Crystal record: NbW3Pt2Al6 (R3m)

NbW3Pt2Al6 was derived from Ta2PtAl3 (R-3m; itself a constructed crystal) by replacing Ta by W, then replacing 25% of the W by Nb in an ordered pattern.

We optimised the atoms and lattice with plane-wave r2SCAN in our DFT code, keeping the symmetry. For comparison we relaxed it with PBEsol (our DFT code) and the machine-learned potential MACE-MPA-0.

Computing times, on virtual CPUs of a shared AMD EPYC server
Method | k-points | One run
r2SCAN (our DFT code) | 7×7×7 | 1.6 min on 1 CPU
PBEsol (our DFT code) | 7×7×7 | 59 s on 1 CPU
revTPSS (VASP) | 7×7×7 | not given
MACE-MPA-0 | n/a | under 1 s on 1 CPU
PBEsol+DMFT (w2dynamics) | 8×8×8 | not given
One run is the wall time to compute the 12-atom cell from scratch, at fixed geometry with those k-points, plus any analysis of its bands, orbitals and charges, which differs between methods. DMFT's k-points and times are for primitive cells, which can have fewer atoms, and one run covers its bands and all the iterations of its loop.

The density of states is a broadened average over interpolated bands, and can be 20% or more from the value at the Fermi level itself.

Formation energy (eV/atom): r2SCAN gives −0.459, PBEsol gives −0.399, MACE-MPA-0 gives −0.348
Volume per atom (Å³): r2SCAN gives 14.87, PBEsol gives 14.74, MACE-MPA-0 gives 14.68
Bulk modulus (GPa): r2SCAN gives 204, PBEsol gives 202
Density of states within 0.4 eV of E_F (states/eV per atom): r2SCAN gives 0.34, PBEsol gives 0.37
Shear modulus (GPa): r2SCAN gives 129, PBEsol gives 125
Debye temperature from elasticity (K): r2SCAN gives 456, PBEsol gives 449

It has no band gap in r2SCAN. Dynamical mean-field theory (PBEsol+DMFT in w2dynamics; U = 3 eV and J = 0.48 eV on Nb d) describes the paramagnet at 600 K. Such results depend on U and J. The paramagnet is a Fermi liquid. It has a mass enhancement of 1.0 and no large unscreened d moment.

At 0 K, PBEsol finds no imaginary vibration at the zone centre, though MACE-MPA-0 finds it unstable, with imaginary vibration at the zone centre (down to 42i cm⁻¹). Its r2SCAN energy of mixing from W2PtAl3 and Nb2PtAl3 in the R-3m structure is −18 meV/atom.

The crystal is trigonal (R3m). Its primitive cell in fractional coordinates:
a, b, c = 5.108, 5.108, 8.43 Å; α, β, γ = 72.37°, 107.63°, 120°
Al 0.2503 0.2516 0.249
Al 0.7504 0.7483 0.7525
Al 0.7484 0.7497 0.249
Al 0.2517 0.2496 0.7525
Al 0.2503 0.7497 0.249
Al 0.7504 0.2496 0.7525
Nb 0.19 0.81 0.57
W 0.6921 0.3079 0.0764
W 0.3098 0.6902 0.9294
W 0.8058 0.1942 0.4174
Pt 0.0003 0.9997 0.0009
Pt 0.5005 0.4995 0.5014